Relaxed structures: amorphous As25Sb15Te35Se25

A learned potential made each cell by melting and quenching, and DFT then relaxed it at 0 K.

A cell of the glass, with its volume free (25 As, 15 Sb, 25 Se and 35 Te atoms), relaxed in r2SCAN+rVV10:
100
Lattice="14.7564 0 0 0 14.7564 0 0 0 14.7564" pbc="T T T"
Sb 0.247 0.332 0.068
Te 5.339 0.545 0.338
Te 9.031 14.215 0.552
As 0.794 4.282 0.739
As 9.134 3.627 0.902
Te 13.173 12.998 0.953
Se 13.536 2.935 1.14
As 5.914 5.145 1.122
As 2.576 6.706 1.089
Sb 3.348 12.78 1.147
Te 10.74 1.565 1.327
As 6.695 7.466 1.447
Se 1.615 10.739 1.402
Te 4.366 8.73 1.495
Sb 3.525 1.895 2.102
Sb 12.479 8.249 2.142
Se 9.874 8.594 2.095
As 7.048 10.778 2.142
As 7.174 0.308 2.232
Se 3.912 5.253 2.484
Se 2.045 14.498 2.695
Se 1.028 7.368 2.817
As 9.413 10.795 2.981
As 9.404 4.847 3.054
Te 6.891 4.287 3.567
Te 12.781 10.611 3.554
Te 6.425 12.902 3.591
Se 0.981 3.282 3.659
As 10.712 3.164 4.35
Se 12.665 5.781 4.401
Se 12.953 0.562 4.615
Sb 0.776 10.176 4.565
Sb 0.55 5.561 4.797
As 5.646 6.783 5.008
Te 9.048 1.23 5.069
Te 8.231 10.126 5.284
Te 5.263 1.1 5.355
As 9.081 7.615 5.366
Te 3.614 8.888 5.554
Sb 0.474 1.331 5.673
As 7.14 2.775 6.035
As 3.175 12.854 6.01
Se 4.243 5.186 6.147
Se 0.86 12.202 6.217
Se 14.132 8.735 6.252
Se 11.659 12.419 6.264
Te 10.335 4.116 6.777
As 12.185 5.995 6.767
Se 7.241 6.908 6.803
Se 14.294 3.412 6.942
Sb 11.941 0.113 6.98
Se 10.76 7.968 7.024
Te 4.551 10.911 7.2
Te 3.595 1.945 7.515
Te 7.738 13.232 7.751
As 3.847 6.751 7.988
Sb 9.965 11.461 8.032
Se 14.409 14.743 8.077
Te 1.314 6.146 8.289
As 0.687 8.721 8.251
Te 3.519 14.056 8.368
Te 7.634 2.368 8.692
Sb 13.951 2.393 9.324
Se 13.678 11.18 9.265
As 8.698 14.714 9.687
Se 4.654 5.442 9.947
Te 13.412 8.693 9.94
Te 10.655 4.128 10.237
Te 10.868 13.105 10.214
Te 1.901 2.435 10.266
Te 13.185 5.325 10.363
Te 8.837 6.179 10.504
Te 6.469 8.454 10.471
As 2.614 10.321 10.541
Te 0.842 12.271 10.572
Te 8.22 10.591 10.894
Te 4.713 11.881 11.092
Sb 6.39 3.126 11.242
Sb 2.326 5.115 11.197
Te 4.966 0.676 11.322
Se 10.386 9.457 11.812
As 7.347 14.406 11.83
Se 13.913 0.916 12.511
Se 8.298 1.769 12.482
Se 2.09 9.346 12.708
As 5.411 8.01 12.826
As 8.147 5.678 13.069
Te 11.868 12.913 13.15
Sb 12.786 3.163 13.361
Se 14.635 5.042 13.355
Te 3.958 4.267 13.482
Sb 4.638 10.504 13.638
Se 2.142 13.533 13.643
As 7.598 7.983 13.918
As 10.828 10.561 13.927
Sb 0.365 11.267 13.878
Te 12.979 9.001 14.089
Te 10.429 5.541 14.357
Te 7.293 11.611 14.441
As 2.253 2.537 14.512

A cell of the glass, with its volume free (25 As, 15 Sb, 25 Se and 35 Te atoms), relaxed in r2SCAN+rVV10:
100
Lattice="14.8 0 0 0 14.8 0 0 0 14.8" pbc="T T T"
Se 9.349 0.046 0.104
Te 2.702 1.439 0.144
As 7.363 5.846 0.076
Sb 10.218 12.357 0.24
As 14.304 6.84 0.344
Te 11.603 9.046 0.416
Te 1.449 4.967 0.715
As 4.714 10.386 0.839
Sb 0.062 1.09 1.332
As 5.223 5.302 1.308
As 7.086 10.783 1.55
Sb 3.439 13.879 1.654
As 8.957 4.917 1.785
Se 6.932 1.855 2.008
Se 5.719 7.447 2.348
Se 0.946 13.606 2.322
Te 11.755 2.067 2.481
Se 7.016 12.861 2.729
Te 3.631 2.182 2.993
Se 9.339 6.956 3.044
As 2.321 8.8 2.964
Te 14.597 9.442 3.199
Te 3.79 10.968 3.225
As 7.32 3.84 3.365
As 11.522 14.399 3.425
Se 13.617 5.315 3.54
Se 9.704 10.374 3.705
Te 2.841 5.593 4.173
As 7.217 6.814 4.158
Te 1.151 1.96 4.269
As 8.348 12.081 4.64
Te 9.46 3.13 4.838
Sb 12.468 7.267 4.937
Te 9.466 14.443 5.013
As 13.341 0.17 5.129
Te 7.117 9.233 5.173
As 2.489 7.961 5.312
As 12.175 11.857 5.282
Sb 0.346 4.44 5.437
Te 14.682 11.157 5.41
Te 3.341 13.651 5.739
Te 4.859 2.331 5.951
Te 12.605 2.511 6.08
Te 4.655 5.117 6.414
Te 10.746 10.014 6.545
Te 4.788 8.361 6.59
Te 5.895 12.84 6.585
Se 14.414 7.527 6.687
Te 11.124 5.763 6.983
Se 12.799 13.487 6.982
As 2.876 1.006 7.183
Te 8.384 3.18 7.413
Te 2.617 10.918 8.165
As 7.179 0.853 8.287
Sb 10.85 1.364 8.49
Se 8.571 8.04 8.61
Sb 12.879 7.073 8.757
Se 12.047 9.712 8.817
Te 6.448 11.286 8.919
As 1.962 13.367 9.016
Se 8.959 14.211 9.045
As 4.135 14.612 9.037
Te 14.326 4.015 9.118
Se 2.116 6.501 9.274
Se 3.144 3.125 9.361
Te 5.942 5.15 9.362
Sb 0.823 9.604 9.872
Se 12.756 0.349 10.03
Se 10.634 3.339 10.21
Se 6.812 1.933 10.448
Sb 4.394 7.309 10.43
Sb 8.303 6.265 10.485
Te 14.207 11.994 10.471
As 1.63 4.573 10.603
Sb 9.398 9.595 10.562
As 3.663 1.389 10.954
Te 5.742 12.677 11.137
Sb 12.945 2.624 11.2
As 1.691 12.955 11.441
Se 11.158 7.766 11.546
Te 1.16 0.725 11.666
Se 2.72 9.956 11.699
Sb 7.783 14.668 11.752
Te 7.308 8.334 12.179
Te 11.002 12.245 12.359
Te 4.412 5.337 12.457
Sb 12.927 10.163 12.83
Se 0.251 7.694 13.022
Te 8.101 3.742 13.405
Se 5.922 0.339 13.759
As 10.53 7.108 13.81
Sb 1.686 9.658 14.092
Te 12.46 5.248 14.151
Se 7.884 11.517 14.215
Te 13.177 14.51 14.248
Se 14.63 11.462 14.357
Se 3.763 12.201 14.373
As 6.076 2.558 14.596
As 11.256 1.469 14.701
As 3.468 6.433 14.657

A cell of the glass, with its volume free (25 As, 15 Sb, 25 Se and 35 Te atoms), relaxed in r2SCAN+rVV10:
100
Lattice="14.7866 0 0 0 14.7866 0 0 0 14.7866" pbc="T T T"
Sb 4.931 8.954 0.023
Sb 13.936 3.261 0.784
Te 10.023 3.498 0.754
Te 4.834 11.755 0.822
As 0.816 12.288 1.023
Te 12.208 11.134 1.13
Sb 9.701 0.702 1.208
Te 6.836 0.876 1.165
Te 12.977 0.632 1.4
As 10.485 6.877 1.897
Te 4.02 5.86 2.099
As 13.876 7.885 2.12
Sb 7.732 4.058 2.343
Se 8.131 6.661 2.309
Te 9.798 12.176 2.317
Se 1.345 14.317 2.309
Se 4.886 8.282 2.545
As 1.436 8.507 2.646
As 3.722 14.538 2.578
Te 4.08 2.333 2.9
Se 1.548 10.938 2.879
As 10.34 8.919 3.286
As 12.708 9.713 3.318
Te 14.665 4.196 3.37
Te 7.116 12.922 3.826
Sb 11.396 4.23 4.167
As 10.093 0.581 4.508
Se 12.175 1.722 4.562
Te 11.231 12.976 4.57
Se 8.851 3.515 4.661
As 0.823 1.995 4.829
As 4.017 13.542 4.822
Te 6.775 10.366 4.854
Sb 2.963 3.557 5.215
Se 10.314 7.37 5.167
Te 1.146 8.383 5.262
As 5.778 0.277 5.637
As 12.616 7.489 5.812
Te 0.208 12.624 5.931
Te 3.812 7.738 5.952
Sb 4.288 10.543 6.395
Te 2.178 14.515 6.458
Te 6.91 7.406 6.647
Te 12.594 5.044 6.698
Sb 8.376 12.762 6.873
Te 9.138 0.787 7.021
Te 4.379 2.04 7.149
As 6.567 4.782 7.097
Te 14.624 2.222 7.343
Se 11.005 10.083 7.632
Se 5.981 13.61 7.567
Te 9.111 4.678 8.093
As 12.833 8.568 8.107
Te 1.802 3.888 8.305
As 14.784 11.608 8.316
As 9.526 7.301 8.614
Se 2.034 10.226 8.614
Se 0.857 6.328 8.667
Se 5.726 10.505 8.67
Se 12.248 13.495 8.676
Se 5.204 4.872 9.074
Sb 5.555 7.604 9.146
As 11.828 6.757 9.529
Se 8.861 12.3 9.543
As 11.167 11.576 9.581
Se 11.438 2.764 9.685
Sb 9.98 0.546 9.938
Sb 0.134 13.766 9.924
Se 7.589 1.712 10.121
Te 3.123 14.371 10.13
Sb 3.751 11.074 10.405
Sb 7.914 4.317 10.686
Te 8.043 7.586 10.765
As 1.646 6.02 10.921
Te 12.262 8.485 11.484
Se 3.777 8.581 11.56
Te 10.544 3.944 11.778
As 1.372 8.365 11.773
Se 14.542 4.91 11.874
Te 14.766 11.716 11.901
Te 13.422 1.445 12.177
Sb 1.134 2.743 12.221
Se 5.972 13.765 12.236
Se 4.534 2.318 12.515
Te 7.519 10.6 12.636
As 3.768 14.775 12.666
Te 12.118 12.873 12.969
Sb 6.979 1.837 13.217
Te 9.84 14.665 13.243
As 12.562 7.002 13.644
Te 2.529 11.83 13.802
Te 7.023 4.744 13.893
As 14.025 14.419 13.959
Se 1.332 7.67 14.101
Te 4.385 5.663 14.181
As 6.944 12.687 14.202
Se 10.387 7.655 14.395
As 14.02 8.848 14.614
Se 7.521 9.032 14.652
Se 1.537 2.651 14.784

A cell of the glass, with its volume free (25 As, 15 Sb, 25 Se and 35 Te atoms), relaxed in r2SCAN+rVV10:
100
Lattice="14.646 0 0 0 14.646 0 0 0 14.646" pbc="T T T"
Sb 7.788 0.792 0.207
Se 12.148 1.276 0.44
As 11.862 12.037 0.399
As 13.553 13.947 0.533
Te 5.793 8.886 0.585
Se 1.418 1.719 1.192
Te 8.068 11.132 1.151
Te 4.241 5.086 1.271
Te 8.196 3.348 1.448
Sb 9.64 6.754 1.368
Se 4.669 0.311 1.652
Se 13.218 10.4 1.676
As 2.938 7.318 1.841
Se 1.599 12.445 1.804
Se 11.843 5.512 1.952
Te 0.61 5.929 1.957
Te 10.063 13.023 2.082
Sb 13.77 2.371 2.248
As 10.043 2.593 3.144
Sb 1.889 0.059 3.196
As 14.555 11.576 3.298
Sb 6.195 13.596 3.313
Sb 13.17 7.356 3.436
Sb 7.464 9.52 3.449
Se 9.891 8.242 3.461
Te 4.712 11.145 3.618
Se 13.921 0.318 3.805
Te 6.015 5.921 4.035
Se 0.881 9.573 4.259
Sb 5.28 3.082 4.4
Te 3.671 7.342 4.36
Sb 10.936 10.944 4.536
Te 8.741 0.769 4.577
Te 2.485 3.498 4.577
Te 9.378 4.597 4.742
Se 8.417 11.117 5.281
Se 5.024 14.583 5.42
Te 14.246 5.656 5.462
Se 11.776 12.976 6.033
Te 1.66 12.986 6.106
Te 11.716 2.908 6.324
Sb 4.328 12.001 6.365
As 10.852 6.892 6.618
As 0.824 10.494 6.593
Te 12.16 9.146 6.684
Sb 8.69 2.642 6.758
Se 5.756 3.504 6.94
Se 2.968 9.712 7.248
Te 2.242 3.866 7.312
As 9.765 12.969 7.32
As 12.612 5.275 7.475
Te 13.408 1.183 7.841
Te 2.737 6.602 7.796
Sb 4.513 1.425 8.02
Se 6.027 9.13 7.993
As 5.442 6.805 8.206
As 6.694 13.154 8.35
Se 9.699 7.363 8.696
Te 8.465 5.145 8.85
Se 9.854 11.003 8.762
Se 6.965 0.849 8.869
Se 10.201 14.498 9.179
Te 13.005 11.721 9.342
As 14.249 2.945 9.591
Te 14.01 7.373 9.604
Te 1.015 12.236 9.689
Se 4.687 12.854 9.67
As 1.25 1.152 10.19
Te 10.318 3.542 10.2
As 4.976 9.589 10.226
Sb 8.563 12.581 10.397
Te 3.459 2.577 10.541
As 5.131 7.084 10.661
As 12.138 8.601 10.901
As 12.097 13.739 10.882
Te 1.485 9.989 11.346
As 0.253 5.642 11.437
As 7.503 7.384 11.398
Sb 5.213 0.038 11.667
Te 7.152 9.986 11.694
Te 12.933 2.465 11.842
Te 6.671 3.867 11.871
As 11.316 6.745 12.345
Se 10.701 12.53 12.33
As 0.507 1.208 12.609
As 9.197 3.51 12.639
Se 9.237 1.115 12.699
Te 13.684 9.895 12.666
Se 14.255 13.595 12.845
As 1.859 6.922 12.916
Se 3.072 13.827 12.876
Se 6.679 13.035 13.239
As 13.337 5.754 13.367
Te 3.674 9.827 13.449
Te 2.39 4.507 13.839
Te 6.521 6.58 13.782
Te 5.488 2.273 13.945
Te 10.574 8.623 14.035
As 14.591 7.614 14.462
Sb 4.498 12.508 14.632

A cell of the glass, with its volume free (25 As, 15 Sb, 25 Se and 35 Te atoms), relaxed in r2SCAN+rVV10:
100
Lattice="14.6707 0 0 0 14.6707 0 0 0 14.6707" pbc="T T T"
As 7.953 8.804 0.035
Te 13.695 6.092 0.191
As 1.323 2.045 0.314
Te 4.018 9.395 0.383
Te 1.665 7.69 0.648
Se 6.544 6.951 0.71
Te 14.251 13.842 0.705
As 4.683 2.954 1.118
Se 8.408 12.903 1.217
Sb 5.795 12.568 1.39
Te 10.076 5.755 1.481
As 3.105 1.088 1.837
Te 11.572 2.247 1.779
Se 2.131 12.527 1.791
As 2.125 5.122 1.912
As 12.956 11.823 1.916
Se 10.404 9.812 2.115
Sb 14.125 3.493 2.175
Sb 7.779 1.09 2.326
Sb 12.591 7.125 2.567
Se 4.355 4.764 2.699
Se 5.565 14.535 3.095
Te 0.607 8.797 3.267
Se 11.531 13.246 3.258
Te 8.431 6.98 3.401
Sb 9.347 11.805 3.408
As 3.665 10.227 3.493
Se 7.185 3.361 3.608
Se 6.049 10.761 3.653
Te 14.571 1.287 3.967
As 2.405 2.038 4.051
Se 13.337 5.145 4.062
Se 9.147 0.44 4.44
Te 0.456 12.551 4.649
Te 4.251 7.945 4.731
As 1.791 6.997 4.881
As 10.288 3.573 5.022
As 3.123 0.007 5.485
As 8.139 2.421 5.611
Te 9.897 6.147 5.566
Te 2.65 11.254 5.793
Te 5.595 0.643 6.326
Se 7.749 8.888 6.274
Te 3.896 4.968 6.494
Sb 6.118 10.902 6.634
Te 11.702 9.764 6.714
Se 0.548 3.918 6.823
As 11.633 12.39 6.81
Se 14.022 12.896 7.008
Te 0.707 7.953 7.052
Se 8.162 12.456 7.064
Sb 14.229 1.381 7.273
Te 11.355 3.11 7.366
Sb 13.121 5.467 7.376
Se 2.11 0.537 7.574
As 5.884 6.19 7.718
Sb 4.869 2.534 8.326
Te 7.304 4.026 8.271
Sb 9.3 9.545 8.267
Se 9.066 0.679 8.754
Sb 1.88 5.3 8.794
Se 9.72 7.002 8.859
Sb 3.557 9.251 8.936
As 7.134 13.921 8.858
Se 5.822 10.507 9.316
Te 11.39 12.774 9.417
Te 1.667 11.605 9.581
Se 13.932 0.893 9.865
Te 4.604 6.576 10.022
Te 13.737 5.336 10.12
Sb 12.737 10.463 10.297
Te 3.737 13.828 10.339
Se 2.51 3.269 10.408
Te 5.671 1.257 10.783
As 11.033 7.293 10.887
As 8.686 1.683 10.984
Se 10.772 2.994 10.975
Te 7.906 12.48 11.131
As 2.741 9.96 11.34
Sb 0.222 2.68 11.445
Se 10.51 9.58 11.472
As 0.715 8.612 11.642
Te 6.228 4.51 12.177
Te 7.063 8.753 12.187
As 9.292 6.257 12.355
Te 13.569 12.173 12.417
Sb 5.162 12.433 12.378
Se 9.184 14.302 12.359
Te 1.953 6.498 12.512
Te 1.805 0.582 12.866
As 10.433 4.135 13.083
As 5.462 6.893 13.162
Te 8.066 3.244 13.865
Te 0.137 9.996 13.964
Se 5.551 14.372 13.981
As 10.135 7.635 14.241
Te 12.088 0.683 14.273
As 2.504 11.463 14.398
As 2.77 3.989 14.492
Te 11.38 11.066 14.646

A cell of the glass, with its volume free (25 As, 15 Sb, 25 Se and 35 Te atoms), relaxed in r2SCAN+rVV10:
100
Lattice="14.7624 0 0 0 14.7624 0 0 0 14.7624" pbc="T T T"
Sb 4.838 0.811 0.067
Se 13.259 5.751 0.259
Se 12.875 0.001 0.395
Te 9.176 6.858 0.509
Se 0.193 11.25 0.535
Se 1.729 7.254 0.615
Te 4.572 12.21 0.825
Te 11.064 3.305 1.138
Sb 12.548 12.038 1.191
Te 5.2 6.187 1.306
As 6.126 10.131 1.277
Se 7.177 2.806 1.453
As 10.315 14.162 1.487
As 8.411 11.069 1.786
Te 2.205 3.769 2.327
Te 11.834 9.098 2.284
Te 7.704 13.574 2.363
As 8.958 4.076 2.522
Te 2.01 14.326 2.727
As 0.945 10.729 2.758
As 11.083 1.257 2.893
Sb 14.472 2.487 3.073
Te 14.34 8.466 3.156
Te 3.857 1.395 3.672
Te 13.083 4.743 3.897
As 8.95 1.909 3.967
Se 2.582 7.381 4.041
As 3.514 5.122 4.213
Te 8.528 9.952 4.194
Se 14.281 12.123 4.173
As 5.135 12.048 4.254
Te 6.938 6.081 4.562
Te 10.849 13.282 4.785
Te 9.695 6.416 4.962
As 8.169 13.764 5.025
Sb 4.561 8.711 5.121
As 1.114 13.759 5.113
Se 3.333 10.982 5.49
Te 5.129 14.302 5.545
Te 14.618 1.272 5.638
As 7.143 11.546 5.686
Te 6.301 3.708 5.906
Se 12.378 7.674 5.997
Se 2.462 4.209 6.198
Sb 14.464 6.038 6.186
Te 9.967 2.505 6.308
Sb 11.332 0.127 7.037
Se 13.077 4.206 7.388
Se 3.944 7.871 7.489
As 4.462 4.489 7.595
Sb 10.657 6.496 7.603
As 11.877 11.147 7.691
Se 13.949 10.017 7.861
Te 9.689 9.29 8.064
Te 9.083 13.581 8.239
Te 4.929 1.954 8.255
Te 0.252 13.884 8.318
As 5.887 8.717 8.642
As 2.842 13.518 8.658
Te 7.737 5.681 9.159
Te 0.572 6.718 9.241
Se 1.322 3.009 9.297
Se 5.327 10.905 9.488
As 14.073 4.33 9.633
As 8.937 2.65 9.666
Te 2.723 10.988 9.692
Sb 12.893 8.053 9.894
Se 11.876 12.175 9.852
Te 12.322 1.865 9.963
Sb 14.39 11.478 10.238
As 6.509 2.624 10.297
As 9.098 0.25 10.458
Te 5.477 6.969 10.579
Se 6.696 0.189 10.744
Sb 0.292 0.962 10.691
Te 9.257 9.267 10.784
Se 3.128 14.708 10.75
Se 11.738 5.968 11.31
Se 3.159 8.5 11.397
Sb 9.16 6.427 11.559
Se 13.965 9.401 11.819
Se 9.084 3.219 12.012
Te 1.159 4.766 12.321
Se 14.633 13.141 12.384
Sb 11.824 2.826 12.645
Sb 2.466 12.881 12.557
As 11.588 0.157 13.102
Te 5.734 13.323 13.241
Se 4.664 2.941 13.349
Te 11.441 11.323 13.435
Te 0.018 2.585 13.538
As 3.886 9.18 13.545
Te 6.53 9.411 13.536
Te 8.87 12.462 13.474
As 0.108 6.835 13.629
As 3.648 6.725 14.035
As 9.349 0.252 14.148
Se 2.359 0.186 14.226
Sb 6.623 4.45 14.278
Sb 11.66 7.75 14.473
